Relaxed structures: Sc2AsTe

In Sc2AsTe, every Sc atom was replaced by Fe, Ga, La or Lu. Each began in the structure of Sc2AsTe, and the atoms and the lattice relaxed within its symmetry.

Sc2AsTe (P63/mmc), relaxed in PBEsol (our DFT code):
{"group": "P6_3/mmc", "cell": {"a": 3.922, "c": 13.205}, "sites": [["As", "2a", 0, 0, 0], ["Sc", "4f", "1/3", "2/3", 0.6079], ["Te", "2c", "1/3", "2/3", 0.25]]}

Sc2AsTe (P63/mmc), relaxed in MS0 (VASP):
{"group": "P6_3/mmc", "cell": {"a": 3.98, "c": 13.356}, "sites": [["As", "2a", 0, 0, 0], ["Sc", "4f", "1/3", "2/3", 0.6076], ["Te", "2c", "1/3", "2/3", 0.25]]}

Sc2AsTe (P63/mmc), relaxed in HSE12 (our DFT code):
{"group": "P6_3/mmc", "cell": {"a": 3.96, "c": 13.282}, "sites": [["As", "2a", 0, 0, 0], ["Sc", "4f", "1/3", "2/3", 0.6073], ["Te", "2c", "1/3", "2/3", 0.25]]}

Sc2AsTe (P63/mmc), relaxed in HSE06 (our DFT code):
{"group": "P6_3/mmc", "cell": {"a": 3.963, "c": 13.297}, "sites": [["As", "2a", 0, 0, 0], ["Sc", "4f", "1/3", "2/3", 0.6073], ["Te", "2c", "1/3", "2/3", 0.25]]}

Fe2AsTe (P63/mmc), spin-polarized, relaxed in r2SCAN (our DFT code) (doubtful):
{"group": "P6_3/mmc", "cell": {"a": 3.948, "c": 10.927}, "sites": [["As", "2a", 0, 0, 0], ["Fe", "4f", "1/3", "2/3", 0.5918], ["Te", "2c", "1/3", "2/3", 0.25]]}

Fe2AsTe (P63/mmc), spin-polarized, relaxed in MS0 (VASP):
{"group": "P6_3/mmc", "cell": {"a": 3.822, "c": 9.913}, "sites": [["As", "2a", 0, 0, 0], ["Fe", "4f", "1/3", "2/3", 0.5967], ["Te", "2c", "1/3", "2/3", 0.25]]}

Ga2AsTe (P63/mmc), unstable to distortion according to a learned potential, relaxed in r2SCAN (our DFT code):
{"group": "P6_3/mmc", "cell": {"a": 3.911, "c": 13.183}, "sites": [["As", "2a", 0, 0, 0], ["Ga", "4f", "1/3", "2/3", 0.608], ["Te", "2c", "1/3", "2/3", 0.25]]}

Ga2AsTe (P63/mmc), unstable to distortion according to a learned potential, relaxed in MS0 (VASP):
{"group": "P6_3/mmc", "cell": {"a": 3.872, "c": 13.214}, "sites": [["As", "2a", 0, 0, 0], ["Ga", "4f", "1/3", "2/3", 0.6076], ["Te", "2c", "1/3", "2/3", 0.25]]}

Ga2AsTe (P63/mmc), unstable to distortion according to a learned potential, relaxed in HSE12 (our DFT code):
{"group": "P6_3/mmc", "cell": {"a": 3.901, "c": 13.121}, "sites": [["As", "2a", 0, 0, 0], ["Ga", "4f", "1/3", "2/3", 0.6084], ["Te", "2c", "1/3", "2/3", 0.25]]}

Ga2AsTe (P63/mmc), unstable to distortion according to a learned potential, relaxed in HSE06 (our DFT code):
{"group": "P6_3/mmc", "cell": {"a": 3.906, "c": 13.156}, "sites": [["As", "2a", 0, 0, 0], ["Ga", "4f", "1/3", "2/3", 0.6084], ["Te", "2c", "1/3", "2/3", 0.25]]}

La2AsTe (P63/mmc), relaxed in r2SCAN (our DFT code):
{"group": "P6_3/mmc", "cell": {"a": 4.42, "c": 15.258}, "sites": [["As", "2a", 0, 0, 0], ["La", "4f", "1/3", "2/3", 0.6091], ["Te", "2c", "1/3", "2/3", 0.25]]}

La2AsTe (P63/mmc), relaxed in MS0 (VASP):
{"group": "P6_3/mmc", "cell": {"a": 4.402, "c": 15.216}, "sites": [["As", "2a", 0, 0, 0], ["La", "4f", "1/3", "2/3", 0.6089], ["Te", "2c", "1/3", "2/3", 0.25]]}

La2AsTe (P63/mmc), relaxed in HSE12 (our DFT code):
{"group": "P6_3/mmc", "cell": {"a": 4.4, "c": 15.211}, "sites": [["As", "2a", 0, 0, 0], ["La", "4f", "1/3", "2/3", 0.609], ["Te", "2c", "1/3", "2/3", 0.25]]}

La2AsTe (P63/mmc), relaxed in HSE06 (our DFT code):
{"group": "P6_3/mmc", "cell": {"a": 4.399, "c": 15.212}, "sites": [["As", "2a", 0, 0, 0], ["La", "4f", "1/3", "2/3", 0.609], ["Te", "2c", "1/3", "2/3", 0.25]]}

Lu2AsTe (P63/mmc), relaxed in MS0 (VASP):
{"group": "P6_3/mmc", "cell": {"a": 4.069, "c": 13.751}, "sites": [["As", "2a", 0, 0, 0], ["Lu", "4f", "1/3", "2/3", 0.6079], ["Te", "2c", "1/3", "2/3", 0.25]]}

Lu2AsTe (P63/mmc), relaxed in HSE12 (our DFT code):
{"group": "P6_3/mmc", "cell": {"a": 4.099, "c": 13.872}, "sites": [["As", "2a", 0, 0, 0], ["Lu", "4f", "1/3", "2/3", 0.6075], ["Te", "2c", "1/3", "2/3", 0.25]]}

Lu2AsTe (P63/mmc), relaxed in HSE06 (our DFT code):
{"group": "P6_3/mmc", "cell": {"a": 4.099, "c": 13.875}, "sites": [["As", "2a", 0, 0, 0], ["Lu", "4f", "1/3", "2/3", 0.6076], ["Te", "2c", "1/3", "2/3", 0.25]]}

Lu2AsTe (P63/mmc), held on the lattice of Sc2AsTe, relaxed in PBEsol (our DFT code):
{"group": "P6_3/mmc", "cell": {"a": 3.922, "c": 13.205}, "sites": [["As", "2a", 0, 0, 0], ["Lu", "4f", "1/3", "2/3", 0.609], ["Te", "2c", "1/3", "2/3", 0.25]]}

Lu2AsTe (P63/mmc), held on the lattice of Sc2AsTe, relaxed in r2SCAN (our DFT code):
{"group": "P6_3/mmc", "cell": {"a": 3.976, "c": 13.346}, "sites": [["As", "2a", 0, 0, 0], ["Lu", "4f", "1/3", "2/3", 0.6086], ["Te", "2c", "1/3", "2/3", 0.25]]}

Lu2AsTe (P63/mmc), held on the lattice of Sc2AsTe, relaxed in MS0 (VASP):
{"group": "P6_3/mmc", "cell": {"a": 3.98, "c": 13.356}, "sites": [["As", "2a", 0, 0, 0], ["Lu", "4f", "1/3", "2/3", 0.609], ["Te", "2c", "1/3", "2/3", 0.25]]}

Lu2AsTe (P63/mmc), held on the lattice of Sc2AsTe, relaxed in HSE12 (our DFT code):
{"group": "P6_3/mmc", "cell": {"a": 3.96, "c": 13.283}, "sites": [["As", "2a", 0, 0, 0], ["Lu", "4f", "1/3", "2/3", 0.6087], ["Te", "2c", "1/3", "2/3", 0.25]]}

Lu2AsTe (P63/mmc), held on the lattice of Sc2AsTe, relaxed in HSE06 (our DFT code):
{"group": "P6_3/mmc", "cell": {"a": 3.963, "c": 13.297}, "sites": [["As", "2a", 0, 0, 0], ["Lu", "4f", "1/3", "2/3", 0.6087], ["Te", "2c", "1/3", "2/3", 0.25]]}
